Relaxed structures: Fm-3m Pt(100) on P-6m2 NbN(10-10)

9 cells of Pt(100) on 8 of NbN(10-10), with [01-1] along [1-213]; the film is strained by −0.1% and −2.7% in the plane and +2.3% along its normal. The learned potential PET-MAD placed the film on the substrate, for up to three pairs of terminations. DFT then relaxed up to 6 Å on each side of the interface, with the rest of the substrate held and the rest of the film rigid, and the same atoms of each slab alone.

The interface (N40Nb40Pt54), relaxed in r2SCAN+rVV10:
134
Lattice="5.7455 5.8961 0 -5.7455 5.8961 0 0 0 36" pbc="T T F"
Nb 0 2.946 6.555
Nb -2.873 5.895 6.555
Nb 0 5.895 6.555
Nb 2.872 5.895 6.555
Nb -2.873 8.843 6.555
Nb 0 8.843 6.555
Nb 2.872 8.843 6.555
Nb 0 11.791 6.555
N 1.434 1.471 7.397
N -1.439 4.419 7.397
N 1.434 4.419 7.397
N 4.307 4.419 7.397
N -1.439 7.367 7.397
N 1.434 7.367 7.397
N 4.307 7.367 7.397
N 1.434 10.315 7.397
Nb -0.001 1.473 9.082
Nb -2.874 4.421 9.082
Nb -0.001 4.421 9.082
Nb 2.872 4.421 9.082
Nb -2.874 7.369 9.082
Nb -0.001 7.369 9.082
Nb 2.872 7.369 9.082
Nb -0.001 10.317 9.082
N -1.439 2.947 9.942
N 1.434 2.947 9.942
N -4.312 5.895 9.942
N -1.439 5.895 9.942
N 1.434 5.895 9.942
N 4.306 5.895 9.942
N -1.439 8.843 9.942
N 1.434 8.843 9.942
Nb 0 0 11.646
Nb -2.873 2.948 11.646
Nb 0 2.948 11.646
Nb 2.873 2.948 11.646
Nb -2.873 5.896 11.646
Nb 0 5.896 11.646
Nb 2.873 5.896 11.646
Nb 0 8.844 11.646
N -1.436 1.474 12.497
N 1.436 1.474 12.497
N -4.309 4.422 12.497
N -1.436 4.422 12.497
N 1.436 4.422 12.497
N 4.309 4.422 12.497
N -1.436 7.37 12.497
N 1.436 7.37 12.497
Nb 0.002 1.472 14.186
Nb -2.873 4.429 14.196
Nb 0 4.429 14.196
Nb 2.873 4.411 14.209
Nb -2.872 7.377 14.22
Nb -0.001 7.377 14.22
Nb 2.871 7.368 14.186
Nb 0 10.307 14.209
N -1.436 2.957 15.005
N -4.306 5.894 15.05
N 1.433 5.894 15.05
N 4.309 5.876 15.017
N 1.436 2.953 15.063
N -1.436 5.9 15.06
N -1.437 8.844 15.095
N 1.436 8.849 15.062
Nb -2.857 2.936 16.731
Nb -0.017 2.936 16.731
Nb 2.881 5.9 16.748
Nb 5.737 5.9 16.747
Nb -2.873 5.894 16.787
Nb 0 5.894 16.787
Nb 2.855 2.958 16.86
Nb 0.017 8.854 16.86
N 4.309 7.365 17.216
N 1.382 1.467 17.405
N -1.437 4.362 17.381
N 4.309 4.457 17.428
N -1.437 7.357 17.449
N 1.49 7.363 17.405
N -4.257 4.452 17.452
N 1.383 4.452 17.452
Pt 0.514 1.361 19.284
Pt -1.439 3.475 19.275
Pt 2.354 7.256 19.284
Pt -3.661 5.051 19.391
Pt 0.785 5.05 19.391
Pt 4.308 5.107 19.353
Pt -1.438 6.856 19.418
Pt 2.586 3.04 19.66
Pt 0.284 8.936 19.661
Pt 4.308 7.144 21.171
Pt 0.481 3.111 21.488
Pt -1.438 5.048 21.48
Pt 2.538 5.1 21.541
Pt -3.396 6.895 21.488
Pt 0.52 6.895 21.489
Pt 2.389 9.006 21.487
Pt 0.332 10.996 21.542
Pt -1.438 8.891 21.669
Pt 0.425 1.114 23.485
Pt 2.378 3.011 23.532
Pt -1.438 3.073 23.483
Pt -3.4 5.006 23.513
Pt 0.523 5.006 23.513
Pt -1.439 6.91 23.547
Pt 2.444 7.01 23.485
Pt 0.491 8.907 23.532
Pt 4.307 5.027 23.584
Pt 0.477 3.033 25.525
Pt -1.438 4.999 25.525
Pt 2.392 4.999 25.525
Pt -3.354 6.964 25.525
Pt 0.477 6.964 25.525
Pt 4.307 6.964 25.525
Pt -1.438 8.929 25.525
Pt 2.392 8.929 25.525
Pt 0.477 10.895 25.525
Pt 0.477 1.066 27.529
Pt -1.438 3.031 27.529
Pt 2.392 3.031 27.529
Pt -3.353 4.996 27.529
Pt 0.477 4.996 27.529
Pt 4.307 4.996 27.529
Pt -1.438 6.962 27.529
Pt 2.392 6.962 27.529
Pt 0.477 8.927 27.529
Pt 0.476 3.03 29.484
Pt -1.439 4.996 29.484
Pt 2.392 4.996 29.484
Pt -3.354 6.961 29.484
Pt 0.477 6.961 29.484
Pt 4.307 6.961 29.484
Pt -1.439 8.927 29.484
Pt 2.392 8.927 29.484
Pt 0.476 10.892 29.484

The strained slab of Fm-3m Pt(100) alone (Pt54), relaxed in r2SCAN+rVV10:
54
Lattice="5.7455 5.8961 0 -5.7455 5.8961 0 0 0 23.04" pbc="T T F"
Pt 0.473 1.065 6.552
Pt -1.442 3.031 6.552
Pt 2.388 3.03 6.552
Pt -3.357 4.996 6.552
Pt 0.474 4.996 6.552
Pt 4.303 4.996 6.552
Pt -1.442 6.961 6.552
Pt 2.388 6.962 6.552
Pt 0.473 8.927 6.552
Pt 0.474 3.031 8.524
Pt -1.441 4.996 8.524
Pt 2.389 4.996 8.524
Pt -3.357 6.961 8.524
Pt 0.474 6.962 8.524
Pt 4.304 6.962 8.524
Pt -1.442 8.927 8.524
Pt 2.389 8.927 8.524
Pt 0.473 10.892 8.524
Pt 0.473 1.065 10.519
Pt -1.442 3.031 10.519
Pt 2.389 3.031 10.519
Pt -3.357 4.996 10.519
Pt 0.474 4.996 10.519
Pt 4.304 4.996 10.519
Pt -1.442 6.962 10.519
Pt 2.389 6.962 10.519
Pt 0.473 8.927 10.519
Pt 0.474 3.031 12.518
Pt -1.442 4.996 12.518
Pt 2.389 4.996 12.518
Pt -3.357 6.962 12.518
Pt 0.474 6.962 12.518
Pt 4.304 6.962 12.518
Pt -1.441 8.927 12.518
Pt 2.389 8.927 12.518
Pt 0.474 10.893 12.518
Pt 0.474 1.063 14.522
Pt -1.441 3.029 14.522
Pt 2.389 3.029 14.522
Pt -3.357 4.994 14.522
Pt 0.474 4.994 14.522
Pt 4.304 4.994 14.522
Pt -1.441 6.96 14.522
Pt 2.389 6.96 14.522
Pt 0.474 8.925 14.522
Pt 0.473 3.028 16.476
Pt -1.442 4.994 16.476
Pt 2.388 4.994 16.476
Pt -3.357 6.959 16.476
Pt 0.473 6.959 16.476
Pt 4.304 6.959 16.476
Pt -1.442 8.925 16.476
Pt 2.389 8.925 16.476
Pt 0.473 10.89 16.476
